Relaxed surfaces of ZnGeSb2 (I-42d)

Miller indices refer to the conventional cell with roughly a = 6.1 Å, c = 12.1 Å. A slab's termination, or an adsorbate's site, needn't be the most stable one. Unless it was free, the lattice is the bulk crystal's, which may come from another functional.

A (101) slab (12 Ge, 24 Sb and 12 Zn atoms), relaxed in r2SCAN+rVV10 with the first 22 atoms held:
48
Lattice="7.4279 0 0 -2.4377 11.107 0 0 0 30.5975" pbc="T T F"
Zn 4.933 1.121 11.899
Zn 0 6.674 11.899
Sb 3.688 3.319 12.579
Sb -1.245 8.872 12.579
Zn 1.219 2.79 13.259
Zn 3.714 8.343 13.259
Sb -0.003 5.007 13.914
Sb 2.492 10.561 13.914
Ge 4.933 4.458 14.619
Ge 0 10.012 14.619
Sb 1.216 1.153 15.299
Sb 3.711 6.706 15.299
Ge 6.152 0.573 15.979
Ge 1.219 6.127 15.979
Sb 4.907 2.801 16.683
Sb -0.026 8.355 16.683
Zn 2.438 2.242 17.338
Zn 4.933 7.795 17.338
Sb 1.193 4.44 18.018
Sb 3.688 9.993 18.018
Zn 6.152 3.911 18.698
Zn 1.219 9.464 18.698
Sb 1.593 7 7.251
Zn -0.781 7.408 8.348
Sb 5.11 9.552 8.275
Zn 3.388 2.063 8.477
Sb 2.071 4.332 8.581
Ge -0.396 3.102 8.87
Ge 2.689 8.665 9.056
Sb 1.306 10.967 9.829
Sb 6.138 5.423 9.939
Ge -1.275 10.557 10.506
Ge 3.63 5.095 10.632
Sb 0.004 1.75 11.184
Sb 2.444 7.317 11.312
Sb 4.884 6.138 19.279
Sb 2.581 0.658 19.416
Ge 0.081 0.024 20.014
Ge 2.458 5.52 20.059
Sb 6.156 2.19 20.708
Sb 0.966 7.651 20.693
Ge 5.837 7.157 21.501
Ge 3.758 1.351 21.776
Zn 2.742 8.922 21.991
Sb 2.752 3.92 22.175
Sb 5.159 9.659 22.263
Zn -0.171 3.883 22.404
Sb 5.222 5.349 23.39

A (111) slab (12 Ge, 24 Sb and 12 Zn atoms), relaxed in r2SCAN+rVV10 with the first 20 atoms held:
48
Lattice="8.6101 0 0 -4.305 12.8489 0 0 0 25.96" pbc="T T F"
Zn 2.153 2.13 10.708
Ge 6.458 2.13 10.708
Sb -2.133 9.974 11.233
Sb 2.133 9.987 11.196
Zn 0 11.407 11.722
Ge 4.305 11.407 11.722
Sb -0.02 6.401 12.247
Sb 4.325 6.414 12.21
Zn -2.153 7.834 12.736
Ge 2.153 7.834 12.736
Sb 2.133 2.842 13.224
Sb 6.477 2.829 13.261
Zn 0 4.261 13.75
Ge 4.305 4.261 13.75
Sb 0.02 12.118 14.238
Sb 4.286 12.105 14.275
Ge 2.153 0.688 14.764
Zn 6.458 0.688 14.764
Sb -2.172 8.545 15.252
Sb 2.172 8.532 15.289
Sb 1.975 11.514 6.638
Sb -2.259 11.267 6.94
Sb -0.713 7.643 7.845
Zn 1.267 9.335 7.936
Zn 4.118 12.244 7.936
Ge -0.045 12.257 7.961
Ge -2.587 9.334 8.746
Sb 6.321 4.237 9.026
Sb 3.515 8.323 8.958
Sb 2.005 4.357 9.305
Ge -0.203 5.734 9.661
Zn 4.168 5.721 9.693
Sb 0.013 0.704 10.166
Sb 4.277 0.706 10.233
Ge -0.017 9.956 15.758
Zn 4.327 10.009 15.876
Sb -0.165 4.847 16.307
Sb 4.425 5.058 16.311
Zn 2.049 6.13 16.278
Ge -2.085 6.573 17.112
Zn 4.364 2.626 17.236
Sb 2.093 1.385 17.32
Sb 6.63 1.398 17.316
Zn -2.157 11.758 18.145
Ge 0.061 2.929 18.204
Ge 2.328 11.793 18.151
Sb 0.102 10.38 18.356
Sb 4.337 10.267 18.544
